Relaxed structures: HfNCl on WS2

In the stack, the two sheets are strained by up to about 3% to share a cell.

The stack (Cl6Hf6N6S8W4), relaxed in r2SCAN+rVV10:
30
Lattice="6.2604 0 0 -3.1302 5.4217 0 0 0 26.6992" pbc="T T F"
S -0.001 1.808 6.986
S 3.13 1.807 6.986
S -1.565 4.519 6.985
S 1.565 4.517 6.985
W -0.001 0 8.563
W 3.132 0.001 8.563
W -1.566 2.712 8.564
W 1.565 2.709 8.564
S -0.004 1.807 10.143
S 3.132 1.808 10.146
S -1.564 4.523 10.136
S 1.566 4.513 10.14
Cl 4.483 0.175 13.521
Cl 1.355 1.979 13.517
Cl -1.779 3.778 13.525
Hf 2.397 0.17 15.308
Hf -0.734 1.977 15.307
Hf 2.397 3.784 15.307
N 0.311 0.17 15.739
N 3.44 1.977 15.741
N 0.311 3.785 15.739
N 2.396 0.17 17.447
N -0.733 1.978 17.447
N 2.397 3.784 17.447
Hf 0.31 0.17 17.879
Hf 3.44 1.977 17.88
Hf 0.31 3.785 17.879
Cl 4.483 0.17 19.667
Cl 1.353 1.978 19.668
Cl -1.777 3.784 19.668
